Relaxed structures: Cm ScAl3N4(010) [wurtzite (11-20)] on P63/mmc Al5C3N(0001)

1 cell of ScAl3N4(010) on 6 of Al5C3N(0001), with [001] along [1-100]; the film is strained by +2.9% and −1.4% in the plane and −0.4% along its normal. The learned potential PET-MAD placed the film on the substrate, for up to three pairs of terminations. DFT then relaxed up to 6 Å on each side of the interface, with the rest of the substrate held and the rest of the film rigid, and the same atoms of each slab alone.

The strained slab of Cm ScAl3N4(010) [wurtzite (11-20)] alone (36 Al, 48 N and 12 Sc atoms), relaxed in r2SCAN+rVV10:
96
Lattice="0 5.7543 0 -9.9668 0 0 0 0 32" pbc="T T F"
Sc -3.397 5.688 7.03
N -8.99 3.835 7.101
N -3.866 3.759 7.382
N -6.368 5.534 7.403
N -1.473 5.611 7.412
Al -0.771 3.967 7.523
Al -8.171 5.384 7.486
Al -5.635 3.888 7.645
N -3.933 0.989 8.704
Sc -8.398 2.695 8.68
N -8.867 0.679 8.845
Al -0.81 0.801 8.849
Al -5.795 0.864 8.835
Al -3.263 2.733 8.813
N -6.317 2.713 8.896
N -1.305 2.716 8.852
Sc -3.377 5.59 10.319
N -8.892 3.802 10.355
Al -8.245 5.556 10.44
N -6.272 5.562 10.446
N -3.832 3.548 10.455
Al -5.735 3.635 10.498
Al -0.807 3.728 10.459
N -1.296 5.6 10.459
N -8.804 0.667 12.021
Al -5.777 0.814 12.028
Al -0.745 0.755 12.026
N -3.897 0.911 11.98
Sc -8.357 2.703 11.983
N -6.274 2.69 12.046
Al -3.248 2.664 12.015
N -1.28 2.674 12.017
N -3.799 3.545 13.607
Al -5.71 3.627 13.606
Al -0.808 3.69 13.606
N -8.907 3.797 13.607
Al -8.241 5.537 13.607
N -6.275 5.54 13.606
Sc -3.345 5.577 13.607
N -1.26 5.58 13.606
N -8.783 0.668 15.201
Al -0.727 0.75 15.201
Al -5.791 0.812 15.201
N -3.923 0.92 15.201
Sc -8.329 2.699 15.201
N -6.244 2.703 15.201
Al -3.258 2.659 15.201
N -1.292 2.663 15.201
N -3.799 3.545 16.796
Al -5.71 3.627 16.796
Al -0.808 3.69 16.796
N -8.907 3.797 16.796
Al -8.241 5.537 16.796
N -6.275 5.54 16.795
Sc -3.345 5.577 16.796
N -1.26 5.58 16.796
N -8.783 0.668 18.391
Al -0.727 0.75 18.39
Al -5.791 0.812 18.391
N -3.923 0.92 18.391
Sc -8.329 2.699 18.391
N -6.244 2.703 18.39
Al -3.258 2.659 18.391
N -1.292 2.663 18.39
N -3.799 3.545 19.986
Al -5.71 3.627 19.985
Al -0.808 3.69 19.985
N -8.907 3.797 19.986
Al -8.241 5.537 19.986
N -6.275 5.54 19.985
Sc -3.345 5.577 19.986
N -1.26 5.58 19.985
Al -5.787 0.833 21.537
Al -0.738 0.763 21.521
N -6.263 2.715 21.544
N -8.796 0.677 21.56
N -3.905 0.909 21.629
Sc -8.343 2.72 21.634
Al -3.266 2.666 21.562
N -1.291 2.679 21.564
N -1.314 5.576 23.114
N -3.873 3.539 23.164
Al -5.788 3.665 23.166
Al -0.799 3.724 23.165
Al -8.241 5.6 23.194
N -6.278 5.583 23.155
N -8.899 3.841 23.28
Sc -3.404 5.565 23.304
Al -0.641 0.983 24.377
Al -5.74 1.081 24.483
Al -3.171 2.484 24.506
N -1.362 2.64 24.606
N -6.445 2.724 24.608
N -8.842 0.837 24.653
N -3.99 0.938 24.882
Sc -8.386 2.775 24.961

The interface (96 Al, 36 C, 60 N and 12 Sc atoms), relaxed in r2SCAN+rVV10:
204
Lattice="0 5.7543 0 -9.9668 0 0 0 0 51.84" pbc="T T F"
Al -8.306 2.876 6.539
Al -4.984 2.876 6.539
Al -1.662 2.876 6.539
Al -6.645 5.753 6.539
Al -3.323 5.753 6.539
Al -0.001 5.753 6.539
C -6.645 1.917 6.782
C -3.323 1.917 6.782
C 0 1.917 6.782
C -8.306 4.794 6.782
C -4.984 4.794 6.782
C -1.662 4.794 6.782
Al -9.963 1.916 8.724
Al -6.641 1.916 8.724
Al -3.319 1.916 8.724
Al -8.302 4.793 8.724
Al -4.98 4.793 8.724
Al -1.658 4.793 8.724
C -8.305 2.875 9.731
C -4.983 2.875 9.731
C -1.66 2.875 9.731
C -6.644 5.753 9.731
C -3.321 5.753 9.731
C 0.001 5.753 9.731
Al -8.305 0.958 10.715
Al -4.983 0.958 10.715
Al -1.661 0.958 10.715
Al -6.644 3.835 10.715
Al -3.322 3.835 10.715
Al 0 3.835 10.715
C -8.306 0.959 12.629
C -4.983 0.959 12.629
C -1.661 0.959 12.629
C -6.644 3.836 12.629
C -3.322 3.836 12.629
C 0 3.836 12.629
Al -6.644 0 12.921
Al -3.322 0 12.921
Al 0 0 12.921
Al -8.306 2.877 12.921
Al -4.983 2.877 12.921
Al -1.661 2.877 12.921
N -6.644 0 14.911
N -3.322 0 14.911
N 0 0 14.911
Al -8.306 0.959 14.911
Al -4.983 0.959 14.911
Al -1.661 0.959 14.911
N -8.306 2.877 14.911
N -4.983 2.877 14.911
N -1.661 2.877 14.911
Al -6.644 3.836 14.911
Al -3.322 3.836 14.911
Al 0 3.836 14.911
Al -6.644 0 16.902
Al -3.322 0 16.902
Al 0 0 16.902
Al -8.306 2.877 16.902
Al -4.983 2.877 16.902
Al -1.661 2.877 16.902
C -8.306 0.959 17.194
C -4.983 0.959 17.194
C -1.661 0.959 17.194
C -6.644 3.836 17.194
C -3.322 3.836 17.194
C 0 3.836 17.194
Al -8.306 0.959 19.109
Al -4.983 0.959 19.109
Al -1.661 0.959 19.109
Al -6.644 3.836 19.109
Al -3.322 3.836 19.109
Al 0 3.836 19.109
C -6.644 0 20.101
C -3.322 0 20.101
C 0 0 20.101
C -8.306 2.877 20.101
C -4.983 2.877 20.101
C -1.661 2.877 20.101
Al -8.305 4.825 21.009
Al -6.592 1.922 21.081
Al -0.047 1.928 21.07
Al -4.926 4.774 21.139
Al -1.71 4.779 21.112
Al -3.32 1.89 21.192
C -8.303 4.831 22.882
C -6.598 1.926 22.998
C -0.037 1.937 22.974
C -1.706 4.795 23.02
Al -8.304 2.874 23.127
C -4.934 4.786 23.072
Al -0.081 0.007 23.23
C -3.319 1.896 23.154
Al -6.571 5.746 23.26
Al -4.933 2.901 23.487
Al -1.702 2.92 23.458
Al -3.307 5.742 23.553
Al -8.341 4.785 24.809
Al -9.867 1.92 25.055
Al -6.778 1.919 25.066
N -8.314 2.955 25.144
N -9.826 0.045 25.273
N -6.811 0.029 25.323
N -1.468 2.868 25.496
N -5.202 2.834 25.589
Al -1.371 4.82 25.781
Al -5.181 4.887 25.789
Al -3.239 2.044 25.855
N -3.299 5.704 25.875
Sc -7.797 4.967 27.43
N -3.443 2.916 27.531
Al -5.3 2.932 27.646
N -5.697 4.745 27.674
Al -3.052 4.752 27.736
N -1.159 4.782 27.706
Al -0.351 3.13 27.952
N -8.509 3.213 28.035
N -8.494 0.26 29.016
Al -0.412 0.074 29.122
N -5.886 1.875 29.143
Sc -2.967 1.877 29.177
Al -7.856 1.986 29.225
N -0.912 1.912 29.252
N -3.481 5.637 29.296
Al -5.356 5.72 29.25
Sc -8.035 4.757 30.634
Al -5.413 2.901 30.783
N -3.532 3 30.761
Al -2.826 4.724 30.808
N -0.845 4.735 30.758
N -5.938 4.758 30.787
N -8.393 2.713 30.892
Al -0.318 2.793 30.856
N -8.477 0.061 32.334
Al -7.812 1.808 32.399
N -5.851 1.823 32.361
N -0.9 1.85 32.398
Sc -2.989 1.857 32.358
N -3.422 5.572 32.385
Al -5.338 5.653 32.369
Al -0.386 5.732 32.38
N -8.382 2.697 33.965
Al -5.391 2.841 33.964
Al -0.327 2.779 33.964
N -3.523 2.949 33.965
Sc -7.928 4.728 33.965
N -5.843 4.732 33.964
Al -2.857 4.689 33.965
N -0.891 4.692 33.964
N -8.506 0.072 35.56
Al -7.841 1.811 35.56
N -5.874 1.815 35.559
Sc -2.945 1.851 35.56
N -0.86 1.854 35.559
N -3.399 5.574 35.56
Al -5.31 5.656 35.559
Al -0.407 5.719 35.559
N -8.382 2.697 37.155
Al -5.391 2.841 37.154
Al -0.327 2.779 37.154
N -3.523 2.949 37.154
Sc -7.928 4.728 37.154
N -5.843 4.732 37.154
Al -2.857 4.689 37.154
N -0.891 4.692 37.154
N -8.506 0.072 38.749
Al -7.841 1.811 38.749
N -5.874 1.815 38.748
Sc -2.945 1.851 38.749
N -0.86 1.854 38.749
N -3.399 5.574 38.749
Al -5.31 5.656 38.749
Al -0.407 5.719 38.749
N -8.382 2.697 40.344
Al -5.391 2.841 40.344
Al -0.327 2.779 40.343
N -3.523 2.949 40.344
Sc -7.928 4.728 40.344
N -5.843 4.732 40.344
Al -2.857 4.689 40.344
N -0.891 4.692 40.343
Al -7.848 1.818 41.92
N -5.874 1.831 41.922
N -0.879 1.867 41.902
N -3.413 5.583 41.918
Al -5.321 5.669 41.88
Al -0.403 5.739 41.895
N -8.488 0.061 41.987
Sc -2.959 1.872 41.992
N -8.456 2.691 43.522
Al -0.404 2.817 43.524
Al -5.382 2.876 43.523
N -5.897 4.728 43.473
N -0.894 4.735 43.513
N -3.515 2.993 43.639
Al -2.857 4.752 43.553
Sc -7.986 4.717 43.663
Al -5.223 0.135 44.735
Al -0.356 0.233 44.841
Al -7.753 1.636 44.864
N -5.945 1.792 44.964
N -1.061 1.876 44.966
N -3.458 5.743 45.011
N -8.573 0.09 45.24
Sc -3.002 1.927 45.319
